Relaxed crystal structures

Ta3VCr7Al (P3m1), relaxed in r2SCAN:
{"group": "P3m1", "cell": {"a": 4.855, "c": 7.98}, "sites": [["Ta", "1a", 0, 0, 0], ["Ta", "1a", 0, 0, 0.3786], ["Ta", "1b", "1/3", "2/3", 0.501], ["V", "1c", "2/3", "1/3", 0.9381], ["Cr", "1c", "2/3", "1/3", 0.4398], ["Cr", "3d", 0.496, 0.504, 0.1901], ["Cr", "3d", 0.8364, 0.1636, 0.6883], ["Al", "1b", "1/3", "2/3", 0.8739]]}

Ta2VB4 (Immm), relaxed in PBEsol:
{"group": "Immm", "cell": {"a": 3.071, "b": 3.207, "c": 13.789}, "sites": [["Ta", "4i", 0, 0, 0.1837], ["V", "2b", 0, 0.5, 0.5], ["B", "4i", 0, 0, 0.3709], ["B", "4j", 0.5, 0, 0.4382]]}
